Relaxed structures from a DFT study of an O vacancy near the interface of amorphous Al2O3 on amorphous InGa3Zn2O8

They can include metastable forms and reference structures, such as a clean host or a free molecule. Learned potentials proposed many of the starting structures, and made any amorphous part.

A reaction's end (Al52Ga30H2In10O157Zn20, charge +2), relaxed in r2SCAN:
271
Lattice="11 0 0 0 11 0 0 0 25.3497" pbc="T T T"
Ga 8.353 3.84 0.241
O 7.862 9.367 0.234
O 0.262 9.903 0.304
In 2.497 3.884 0.456
Zn 7.528 0.3 0.709
Zn 3.596 0.73 0.711
O 5.839 7.154 0.937
Ga 9.565 9.078 0.939
Ga 5.563 5.199 0.96
Ga 3.257 7.271 1.033
O 3.696 5.467 1.145
O 5.762 3.147 1.235
O 8.882 5.423 1.176
In 10.888 6.154 1.198
O 1.422 7.729 1.217
O 8.969 2.786 1.654
Zn 10.918 2.884 1.713
O 0.351 0.996 1.766
O 2.939 2.31 1.766
Zn 1.425 9.7 1.905
O 3.156 10.419 2.051
O 6.262 0.314 2.186
O 8.971 10.518 2.175
O 0.73 4.507 2.35
O 9.823 7.752 2.336
Ga 6.008 2.047 2.643
O 3.897 7.89 2.686
O 5.987 5.431 2.823
Zn 8.25 6.359 2.799
Ga 10.28 0.385 3.134
Ga 5.61 7.276 3.064
Zn 8.635 3.636 3.306
O 7.267 7.965 3.303
Ga 2.736 1.96 3.533
In 7.267 9.999 3.493
O 0.344 9.817 3.619
Ga 3.782 9.996 3.679
O 4.601 2.458 3.911
Zn 4.745 4.508 3.89
O 1.04 6.777 3.907
Ga 10.705 8.017 3.927
O 7.232 2.383 4.005
Ga 1.243 4.878 4.093
O 9.99 1.792 4.31
O 8.696 5.197 4.335
Zn 2.929 7.141 4.305
O 5.411 9.919 4.498
O 2.752 0.434 4.59
O 1.674 2.994 4.59
O 3.117 5.181 4.693
O 5.066 7.249 5.039
O 8.581 10.616 5.037
O 2.994 8.915 5.087
Zn 1.341 9.969 5.245
Ga 8.334 1.486 5.269
Ga 5.514 2.421 5.567
O 5.881 4.217 5.665
O 10.268 8.127 5.698
Zn 10.781 2.897 5.828
O 0.524 4.802 5.857
Ga 4.752 8.842 6.004
O 6.689 1.213 6.252
In 7.821 4.972 6.257
Zn 4.816 5.855 6.274
O 8.829 2.856 6.521
In 2.408 3.893 6.54
Zn 2.887 0.576 6.624
Zn 10.851 6.414 6.723
In 8.944 9.349 6.701
O 3.998 2.288 6.783
O 1.352 10.366 7.084
O 4.602 10.461 7.051
O 6.895 9.049 7.16
O 1.019 2.498 7.373
O 9.156 5.948 7.455
Ga 6.454 10.834 7.475
O 6.267 6.094 7.556
O 3.691 5.078 7.687
O 1.305 7.182 7.795
O 4.123 8.129 7.896
O 8.537 0.108 8.047
Ga 0.983 8.916 8.143
In 8.031 2.229 8.47
O 10.118 9.032 8.525
Ga 4.492 1.895 8.558
Zn 2.952 6.646 8.709
O 6.126 1.135 8.811
O 7.098 4.031 8.83
Ga 5.417 4.819 8.798
In 6.161 7.759 8.85
Ga 3.961 9.787 8.793
O 3.301 0.562 8.954
Ga 0.307 2.754 9.036
Zn 8.806 5.207 9.201
O 9.618 3.333 9.477
O 10.982 0.999 9.743
O 4.47 3.314 9.671
O 1.943 9.386 9.744
Ga 9.479 10.883 9.72
O 1.585 3.925 9.796
O 5.524 9.617 9.805
O 4.895 6.235 9.899
O 7.849 7.174 9.924
Ga 9.528 7.914 9.93
Zn 1.721 0.345 9.983
O 10.268 6.299 10.235
O 8.185 1.044 10.53
Zn 6.337 0.231 10.652
Ga 3.033 3.325 10.814
O 2.423 6.827 10.784
O 9.658 9.478 10.992
In 0.778 5.345 11.186
O 2.387 1.661 11.405
Ga 2.041 8.505 11.528
In 9.18 2.597 11.63
Ga 4.263 6.344 11.651
Zn 7.694 6.287 11.732
H 3.255 9.625 11.738
O 5.255 1.052 12.051
O 0.014 3.496 12.072
O 8.196 4.471 12.076
O 3.482 4.632 12.055
O 5.93 6.991 12.301
Zn 3.59 0.267 12.472
Ga 0.992 1.536 12.73
O 10.239 1.02 12.792
O 0.621 8.343 12.792
Ga 9.782 9.101 12.83
O 8.442 7.806 12.93
H 4.065 8.393 12.901
O 3.537 7.603 13.087
O 0.715 5.638 13.249
O 1.935 0.01 13.414
Ga 6.164 1.89 13.396
Ga 6.705 8.222 13.523
O 8.013 2.126 13.575
O 5.982 3.703 13.619
O 6.535 10.026 13.738
Zn 4.111 4.138 13.783
Al 7.837 4.094 13.778
Al 0.194 4.061 13.861
O 1.415 2.746 13.989
Al 0.763 7.109 14.151
O 9.71 10.005 14.42
Ga 9.432 0.939 14.559
O 9.539 4.049 14.551
O 7.498 5.619 14.73
O 4.205 5.71 15.037
Al 3.759 7.509 15.018
O 5.51 1.364 15.095
O 5.787 7.61 15.095
O 3.429 9.346 15.103
Al 2.039 10.478 15.094
O 2.087 6.825 15.233
O 10.371 7.304 15.186
Al 6.476 10.843 15.281
O 3.312 3.433 15.508
Al 5.901 5.776 15.61
Al 8.838 6.47 15.627
O 10.563 1.916 15.826
Al 1.515 2.499 15.782
O 0.84 4.292 15.769
Al 2.522 5.134 15.836
O 8.067 0.383 15.877
Al 10 8.98 15.918
O 2.335 0.943 16.012
O 0.727 9.649 16.002
O 8.333 8.176 16.067
Al 4.817 2.699 16.165
Al 9.847 3.572 16.351
O 5.874 4.113 16.447
O 5.801 9.797 16.507
Al 6.677 8.21 16.723
Al 4.126 9.412 16.761
O 8.167 2.879 16.938
O 9.047 5.202 16.884
O 4.036 7.67 16.967
O 6.708 6.37 17.174
Al 7.384 4.433 17.35
Al 8.043 1.216 17.456
O 2.62 5.31 17.58
O 4.386 1.951 17.66
O 1.627 2.583 17.735
O 2.962 10.216 17.675
Al 1.202 9.639 17.75
Al 2.758 1.041 17.914
O 10.27 9.134 18.081
O 10.414 3.487 18.171
Al 2.912 6.975 18.151
O 1.469 7.974 18.227
O 6.618 0.633 18.325
Al 1.288 4.336 18.377
O 9.445 0.825 18.466
Al 0.006 1.816 18.531
O 6.941 8.546 18.451
O 0.987 0.23 18.567
O 0.219 5.736 18.615
Al 7.335 6.836 18.924
Al 9.554 5.067 18.959
Al 10.833 7.451 18.959
O 7.604 4.788 19.074
O 9.083 6.873 19.077
Al 5.217 1.581 19.216
Al 9.54 10.257 19.338
Al 6.472 10.079 19.365
O 3.476 0.963 19.676
O 4.827 9.358 19.666
O 3.546 6.797 19.766
O 6.03 2.934 20.149
O 2.004 4.235 20.078
O 6.055 6.455 20.101
O 0.573 1.911 20.238
O 8.043 10.076 20.23
Al 1.094 0.159 20.472
Al 6.234 4.716 20.541
O 5.79 0.478 20.625
O 2.22 9.749 20.613
O 9.864 4.7 20.682
O 0.266 7.518 20.681
Al 4.996 7.84 20.657
Al 3.894 10.507 20.682
Al 3.031 5.508 20.838
O 10.539 10.338 20.759
Al 1.406 3.025 21.259
Al 6.636 1.832 21.5
O 4.462 4.649 21.458
Al 0.118 5.837 21.531
Al 1.815 8.153 21.541
O 6.318 8.577 21.676
O 1.868 6.249 21.929
O 3.681 8.132 21.923
Al 7.685 9.569 21.899
O 8.321 2.343 21.989
O 7.264 4.887 22.052
Al 8.954 4.21 22.159
O 1.101 0.414 22.278
O 2.78 2.439 22.272
O 0.498 3.97 22.4
O 4.011 10.908 22.509
Al 10.711 10.19 22.58
Al 4.204 3.401 22.698
O 9.185 9.064 22.713
O 9.869 6.029 22.778
O 7.179 0.087 22.878
O 5.695 2.464 22.872
O 0.898 8.84 23.045
Al 2.575 0.81 23.064
Al 8.519 1.348 23.471
Al 6.649 5.749 23.482
Al 9.314 7.476 23.533
Al 4.272 7.903 23.54
Al 5.46 10.768 23.567
O 5.086 6.396 23.662
O 10.033 0.482 23.885
O 9.324 3.763 23.962
O 7.662 7.096 24.049
Al 0.091 3.971 24.074
O 5.437 9.119 24.234
O 4.082 3.464 24.465
O 2.161 0.543 24.73
O 2.927 8.034 24.694
Al 5.753 2.586 24.785
O 6.683 4.526 24.841
Al 1.085 8.406 24.783
O 5.168 0.85 24.934
O 7.586 1.909 24.889
O 0.971 5.176 25.008
O 10.313 7.707 24.993
O 0.571 2.61 25.108
Al 6.67 8.158 25.098
Al 0.44 0.762 25.238

A reaction's end (Al52Ga30H2In10O157Zn20, charge +2), relaxed in r2SCAN:
271
Lattice="11 0 0 0 11 0 0 0 25.3497" pbc="T T T"
Ga 8.363 3.866 0.223
O 7.865 9.37 0.252
O 0.289 9.904 0.303
In 2.518 3.9 0.43
Zn 7.503 0.302 0.67
Zn 3.607 0.682 0.67
O 5.641 7.201 0.802
Ga 5.552 5.225 0.94
Ga 9.593 9.087 0.933
Ga 3.431 7.331 1.01
O 5.802 3.169 1.213
O 8.949 5.429 1.164
O 3.696 5.463 1.177
In 10.973 6.179 1.22
O 1.515 7.715 1.207
O 8.974 2.793 1.63
O 2.997 2.293 1.683
Zn 10.919 2.885 1.679
O 0.395 1.006 1.759
O 3.296 10.134 1.761
Zn 1.46 9.672 1.906
O 6.272 0.318 2.181
O 9.005 10.532 2.177
O 0.779 4.475 2.333
O 9.874 7.779 2.333
Ga 6.031 2.059 2.613
O 6.026 5.469 2.787
Zn 8.318 6.402 2.751
O 3.935 7.835 2.788
Ga 10.341 0.373 3.122
Zn 8.617 3.688 3.242
O 7.275 7.978 3.155
Ga 5.633 7.253 3.258
Ga 2.797 1.988 3.453
Ga 3.873 9.893 3.468
In 7.312 9.995 3.458
O 0.393 9.816 3.625
Zn 4.748 4.542 3.831
O 4.637 2.511 3.862
O 0.975 6.732 3.912
O 7.261 2.399 3.973
Ga 10.711 8.059 3.964
Ga 1.266 4.836 4.074
O 2.854 0.343 4.183
O 10.04 1.758 4.33
O 8.74 5.222 4.294
Zn 2.82 7.144 4.317
O 5.441 9.84 4.434
O 1.745 2.953 4.582
O 3.13 5.206 4.684
O 5.211 7.221 5.142
O 2.993 8.904 5.078
Zn 1.605 10.288 5.15
O 8.53 10.644 5.058
Ga 8.347 1.512 5.227
Ga 5.506 2.465 5.538
O 5.912 4.264 5.573
O 10.056 7.987 5.657
Zn 10.738 2.927 5.803
O 0.544 4.72 5.838
Ga 4.684 8.842 5.931
In 7.837 4.972 6.178
O 6.715 1.286 6.278
Zn 4.805 5.811 6.33
O 8.815 2.887 6.495
In 2.466 3.85 6.498
Zn 10.763 6.328 6.628
O 4.065 2.399 6.735
In 9.15 9.524 6.729
O 0.659 10.227 6.793
O 4.627 10.417 7.028
O 7.106 9.141 7.346
Ga 6.411 10.825 7.343
O 0.961 2.495 7.447
O 9.162 5.775 7.504
O 6.305 5.919 7.618
O 1.352 7.034 7.557
Zn 1.458 0.66 7.722
O 3.671 5.061 7.732
O 4.263 8.041 7.814
Ga 0.892 8.718 7.916
O 8.836 0.24 8.097
Ga 4.432 1.828 8.429
In 8.024 2.204 8.437
O 10.129 8.854 8.529
Ga 3.807 9.745 8.575
Zn 2.895 6.628 8.745
In 6.204 7.691 8.696
O 6.08 1.018 8.795
O 3.108 0.634 8.853
Ga 5.394 4.756 8.898
O 7.085 3.937 9.091
Ga 0.35 2.741 9.206
Zn 8.761 5.079 9.238
O 2.086 9.367 9.157
O 9.634 3.209 9.543
O 4.462 3.209 9.639
O 0.258 0.857 9.69
Ga 9.586 10.929 9.806
O 1.585 3.948 9.855
O 4.819 6.251 9.938
O 7.721 7.424 10.024
Ga 9.471 7.917 9.965
O 5.217 9.676 9.992
Zn 1.919 0.006 10.372
O 9.989 6.218 10.391
O 8.211 1.016 10.581
Zn 6.33 0.416 10.673
O 2.071 6.867 10.663
Ga 3.064 3.334 10.814
H 4.967 9.159 10.771
O 9.8 9.486 11.016
In 0.662 5.359 11.214
O 2.433 1.682 11.468
H 2.528 9.743 11.487
In 9.138 2.605 11.693
Zn 7.827 6.33 11.745
Ga 4.414 6.336 11.76
Ga 2.079 8.236 11.908
O 3.548 4.635 12.042
O 5.271 1.112 12.122
O 0.013 3.463 12.101
O 8.217 4.485 12.127
O 6.047 6.962 12.36
Ga 0.979 1.58 12.734
Zn 3.641 0.516 12.77
O 10.253 0.986 12.789
O 3.504 7.555 12.913
Ga 9.819 9.147 12.88
O 8.486 7.86 12.961
O 0.577 8.328 13.029
O 0.612 5.651 13.293
O 1.974 0.052 13.456
Ga 6.219 1.923 13.465
O 8.049 2.123 13.61
Ga 6.741 8.255 13.553
O 6.019 3.728 13.668
O 6.551 10.065 13.744
Zn 4.125 4.129 13.783
Al 7.855 4.148 13.828
Al 0.189 4.061 13.918
O 1.421 2.755 14.014
Al 0.669 7.057 14.309
O 9.708 10.028 14.482
Ga 9.442 0.934 14.597
O 9.534 4.022 14.594
O 7.509 5.657 14.774
Al 3.758 7.537 14.794
O 4.216 5.732 14.97
O 5.496 1.375 15.114
O 5.768 7.639 15.077
O 3.404 9.333 15.073
Al 2.025 10.478 15.132
O 2.113 6.838 15.228
Al 6.474 10.848 15.303
O 10.336 7.288 15.391
O 3.331 3.45 15.508
Al 5.887 5.814 15.613
O 10.567 1.921 15.849
Al 1.529 2.52 15.806
O 0.869 4.317 15.773
Al 2.558 5.163 15.834
Al 8.76 6.523 15.774
O 8.054 0.401 15.901
O 2.349 0.961 16.017
Al 9.974 9.01 16.007
O 0.717 9.667 16.03
O 8.272 8.254 16.09
Al 4.817 2.721 16.193
Al 9.809 3.555 16.384
O 5.849 4.153 16.47
O 5.763 9.819 16.511
Al 4.101 9.372 16.732
Al 6.614 8.238 16.753
O 9.025 5.18 16.931
O 8.129 2.874 16.959
O 4.097 7.655 16.994
O 6.744 6.396 17.164
Al 7.359 4.431 17.379
Al 8.025 1.213 17.486
O 2.643 5.317 17.58
O 2.958 10.214 17.646
O 4.386 1.966 17.677
O 1.632 2.594 17.738
Al 1.212 9.641 17.766
Al 2.765 1.04 17.918
Al 2.938 6.986 18.145
O 10.262 9.142 18.075
O 10.405 3.481 18.172
O 1.478 7.972 18.221
O 6.604 0.624 18.338
Al 1.298 4.349 18.366
O 9.446 0.828 18.468
Al 0.007 1.82 18.53
O 6.924 8.556 18.475
O 0.99 0.238 18.564
O 0.216 5.736 18.586
Al 9.553 5.072 18.949
Al 7.337 6.854 18.942
Al 10.845 7.445 18.95
O 7.593 4.801 19.091
O 9.087 6.885 19.058
Al 5.215 1.574 19.231
Al 9.54 10.263 19.342
Al 6.46 10.079 19.403
O 3.472 0.954 19.677
O 4.805 9.367 19.654
O 3.545 6.804 19.769
O 6.046 2.929 20.14
O 1.996 4.249 20.07
O 6.048 6.458 20.098
O 0.571 1.92 20.235
O 8.051 10.095 20.232
Al 1.086 0.168 20.47
Al 6.23 4.717 20.54
O 5.796 0.477 20.636
Al 4.992 7.847 20.639
O 2.195 9.75 20.59
O 9.871 4.718 20.672
O 0.271 7.513 20.672
Al 3.87 10.488 20.682
Al 3.034 5.511 20.833
O 10.539 10.337 20.759
Al 1.404 3.038 21.251
O 4.464 4.63 21.417
Al 6.659 1.831 21.491
Al 0.126 5.843 21.537
Al 1.816 8.159 21.535
O 6.334 8.602 21.621
O 1.88 6.259 21.929
O 3.681 8.184 21.894
Al 7.703 9.579 21.898
O 8.342 2.353 21.972
O 7.275 4.892 22.04
Al 8.962 4.217 22.145
O 1.101 0.423 22.267
O 2.78 2.459 22.263
O 0.496 3.985 22.391
O 4.005 10.928 22.493
Al 10.721 10.188 22.585
Al 4.219 3.407 22.679
O 9.194 9.064 22.721
O 9.868 6.038 22.778
O 7.201 0.106 22.862
O 5.71 2.468 22.856
Al 2.574 0.83 23.045
O 0.912 8.843 23.043
Al 8.543 1.369 23.462
Al 6.663 5.773 23.458
O 5.089 6.399 23.517
Al 4.292 7.918 23.497
Al 5.47 10.799 23.527
Al 9.329 7.481 23.553
O 10.043 0.481 23.883
O 9.329 3.763 23.945
Al 0.094 3.976 24.068
O 7.664 7.116 24.064
O 5.462 9.145 24.168
O 4.111 3.491 24.444
O 2.164 0.558 24.702
O 2.965 8.03 24.658
Al 5.767 2.598 24.77
O 6.7 4.574 24.835
Al 1.136 8.401 24.785
O 5.201 0.858 24.916
O 7.598 1.926 24.872
O 0.983 5.174 24.996
O 10.346 7.712 24.998
O 0.566 2.609 25.092
Al 6.652 8.192 25.086
Al 0.457 0.76 25.23

A reaction's end (Al52Ga30H2In10O157Zn20, charge +2), relaxed in r2SCAN:
271
Lattice="11 0 0 0 11 0 0 0 25.3497" pbc="T T T"
Ga 8.345 3.85 0.221
O 7.85 9.375 0.216
O 0.268 9.902 0.306
In 2.492 3.869 0.423
Zn 7.491 0.3 0.722
Zn 3.593 0.729 0.728
O 5.832 7.141 0.903
Ga 9.554 9.097 0.929
Ga 5.563 5.192 0.951
Ga 3.247 7.239 1.002
O 3.694 5.442 1.109
O 5.755 3.159 1.214
O 8.857 5.439 1.159
In 10.868 6.165 1.202
O 1.415 7.717 1.204
O 8.97 2.808 1.632
O 0.332 1.011 1.741
Zn 10.921 2.896 1.701
O 2.925 2.319 1.764
Zn 1.441 9.662 1.909
O 3.153 10.434 2.085
O 6.238 0.348 2.223
O 8.938 10.534 2.162
O 9.802 7.775 2.324
O 0.686 4.525 2.364
Ga 6.004 2.095 2.646
O 3.867 7.845 2.647
O 5.984 5.445 2.812
Zn 8.225 6.406 2.77
Ga 5.577 7.29 3.046
Ga 10.259 0.402 3.103
Zn 8.642 3.711 3.257
O 7.224 7.998 3.267
Ga 2.726 2.026 3.541
In 7.244 10.019 3.518
O 0.314 9.832 3.585
Ga 3.772 10.141 3.741
O 4.595 2.525 3.902
Zn 4.725 4.591 3.915
O 0.974 6.795 3.922
Ga 10.649 8.051 3.939
O 7.241 2.471 3.975
Ga 1.193 4.904 4.104
Zn 2.875 7.166 4.246
O 10.005 1.819 4.277
O 8.72 5.259 4.306
O 5.392 9.931 4.546
O 2.731 0.528 4.636
O 1.647 3.033 4.598
O 3.073 5.214 4.691
O 5.019 7.252 5.021
O 2.926 8.95 5.019
O 8.568 10.683 5.023
Ga 8.335 1.551 5.213
Zn 1.334 10.082 5.18
Ga 5.488 2.502 5.56
O 5.896 4.29 5.663
O 10.155 8.148 5.686
Zn 10.801 2.9 5.81
O 0.507 4.81 5.892
Ga 4.593 8.82 5.986
O 6.673 1.267 6.197
In 7.857 5.008 6.223
Zn 4.861 5.925 6.345
O 8.831 2.903 6.477
In 2.425 3.999 6.538
Zn 10.824 6.47 6.692
Zn 2.553 0.841 6.799
O 4.005 2.379 6.771
In 9.04 9.534 6.754
O 1.152 10.435 7.004
O 4.464 10.474 7.005
O 1.105 2.441 7.346
O 7.009 9.194 7.268
Ga 6.266 10.857 7.303
O 9.183 5.911 7.48
O 6.323 6.109 7.62
O 1.363 7.211 7.637
O 3.719 5.121 7.73
O 4.197 8.102 7.807
O 8.889 0.26 8.059
Ga 1.026 8.929 8.055
In 8.061 2.204 8.422
Ga 4.539 1.956 8.525
O 10.19 8.975 8.53
O 6.153 1.102 8.732
Zn 2.935 6.691 8.723
Ga 3.893 9.801 8.738
In 6.174 7.844 8.845
O 3.261 0.71 8.874
O 7.134 4.007 8.907
Ga 5.469 4.873 8.866
Ga 0.378 2.663 9.037
Zn 8.83 5.12 9.185
O 9.681 3.252 9.453
O 2.164 9.4 9.491
O 4.551 3.332 9.695
O 1.613 3.849 9.825
O 5.401 9.638 9.824
Ga 9.579 10.916 9.779
O 0.116 0.996 9.917
Ga 9.547 7.911 9.907
O 4.882 6.297 9.953
O 7.818 7.355 9.985
Zn 1.832 0.244 10.054
O 10.097 6.224 10.34
O 8.185 0.994 10.544
Zn 6.331 0.199 10.597
O 2.155 6.82 10.619
Ga 3.102 3.317 10.816
O 9.786 9.47 11.002
In 0.74 5.32 11.148
O 2.458 1.637 11.49
In 9.139 2.571 11.617
Zn 7.898 6.296 11.708
H 2.987 9.732 11.692
Ga 4.492 6.298 11.764
Ga 2.259 8.234 11.776
O 3.538 4.626 12.043
O 5.274 0.999 12.059
O 0.017 3.462 12.083
O 8.238 4.438 12.091
Zn 3.607 0.191 12.435
O 6.128 6.853 12.4
Ga 0.913 1.741 12.59
O 10.264 0.989 12.778
Ga 9.817 9.122 12.836
O 3.554 7.478 12.908
O 0.724 8.434 12.946
O 8.539 7.799 12.971
O 0.629 5.672 13.224
H 1.377 10.17 13.174
Ga 6.193 1.844 13.394
Ga 6.772 8.208 13.526
O 1.845 10.95 13.542
O 8.041 2.095 13.587
O 6.009 3.66 13.612
O 6.624 10.014 13.748
Zn 4.134 4.097 13.771
Al 7.849 4.082 13.789
Al 0.208 4.096 13.909
O 1.429 2.75 13.98
Al 0.755 7.096 14.208
O 9.753 10.008 14.437
Ga 9.464 0.932 14.566
O 9.55 4.023 14.574
O 7.521 5.599 14.755
Al 3.802 7.508 14.766
O 4.241 5.708 14.97
O 5.537 1.34 15.1
O 5.802 7.611 15.075
O 3.458 9.309 15.061
O 2.145 6.838 15.199
O 10.391 7.284 15.274
Al 2.102 10.448 15.296
Al 6.515 10.822 15.289
O 3.343 3.44 15.501
Al 5.91 5.785 15.603
O 0.893 4.328 15.734
Al 8.836 6.464 15.671
O 10.589 1.919 15.835
Al 1.541 2.534 15.772
Al 2.585 5.162 15.822
O 8.102 0.365 15.895
Al 9.998 8.976 15.939
O 2.392 1.001 15.991
O 8.331 8.181 16.076
O 0.719 9.645 16.057
Al 4.84 2.688 16.157
Al 9.817 3.539 16.369
O 5.873 4.118 16.443
O 5.813 9.785 16.507
Al 6.67 8.196 16.734
Al 4.155 9.328 16.737
O 8.151 2.86 16.947
O 9.051 5.176 16.906
O 4.114 7.625 17.009
O 6.737 6.361 17.169
Al 7.377 4.426 17.354
Al 8.051 1.195 17.471
O 2.939 10.205 17.535
O 2.644 5.305 17.572
O 4.407 1.951 17.657
O 1.64 2.589 17.728
Al 1.192 9.609 17.801
Al 2.779 1.045 17.9
O 10.288 9.115 18.122
O 10.416 3.469 18.164
Al 2.953 6.963 18.152
O 1.496 7.948 18.246
O 6.627 0.609 18.332
Al 1.312 4.336 18.369
O 9.465 0.81 18.467
Al 0.024 1.807 18.523
O 6.954 8.532 18.461
O 1.02 0.228 18.564
O 0.226 5.718 18.608
Al 7.345 6.823 18.933
Al 9.562 5.046 18.956
Al 10.844 7.427 18.968
O 7.601 4.771 19.078
O 9.092 6.852 19.079
Al 5.231 1.558 19.209
Al 6.47 10.054 19.377
Al 9.543 10.248 19.352
O 3.489 0.926 19.645
O 4.81 9.343 19.635
O 3.557 6.781 19.778
O 6.039 2.906 20.149
O 2.012 4.231 20.074
O 6.058 6.439 20.1
O 0.583 1.906 20.233
O 8.047 10.082 20.235
Al 1.101 0.158 20.477
Al 6.236 4.695 20.533
O 5.783 0.45 20.625
Al 4.992 7.827 20.639
O 2.215 9.741 20.595
O 9.871 4.682 20.682
O 0.27 7.498 20.688
Al 3.9 10.486 20.681
Al 3.039 5.496 20.846
O 10.547 10.338 20.763
Al 1.412 3.022 21.253
O 4.47 4.624 21.444
Al 6.642 1.799 21.5
Al 0.129 5.818 21.543
Al 1.816 8.146 21.539
O 6.316 8.587 21.635
O 1.882 6.245 21.936
O 3.681 8.151 21.909
Al 7.685 9.568 21.899
O 8.324 2.328 21.983
O 7.264 4.873 22.042
Al 8.945 4.19 22.147
O 1.106 0.407 22.281
O 2.786 2.423 22.252
O 0.521 3.978 22.398
O 4.01 10.903 22.507
Al 10.712 10.187 22.583
Al 4.211 3.378 22.681
O 9.185 9.06 22.707
O 9.874 6.018 22.783
O 7.176 0.086 22.871
O 5.697 2.437 22.866
O 0.896 8.836 23.039
Al 2.579 0.806 23.067
Al 8.522 1.346 23.477
Al 6.642 5.747 23.462
Al 9.313 7.47 23.525
Al 4.266 7.901 23.525
O 5.075 6.39 23.613
Al 5.457 10.768 23.566
O 10.036 0.477 23.883
O 9.324 3.744 23.945
O 7.654 7.097 24.023
Al 0.087 3.979 24.066
O 5.436 9.112 24.212
O 4.079 3.441 24.444
O 2.169 0.54 24.734
O 2.918 8.026 24.676
Al 5.752 2.578 24.777
O 6.678 4.525 24.817
Al 1.075 8.401 24.778
O 5.171 0.837 24.946
O 7.579 1.903 24.887
O 0.956 5.18 25.013
O 10.302 7.713 24.986
O 0.585 2.614 25.087
Al 6.669 8.156 25.083
Al 0.444 0.761 25.235
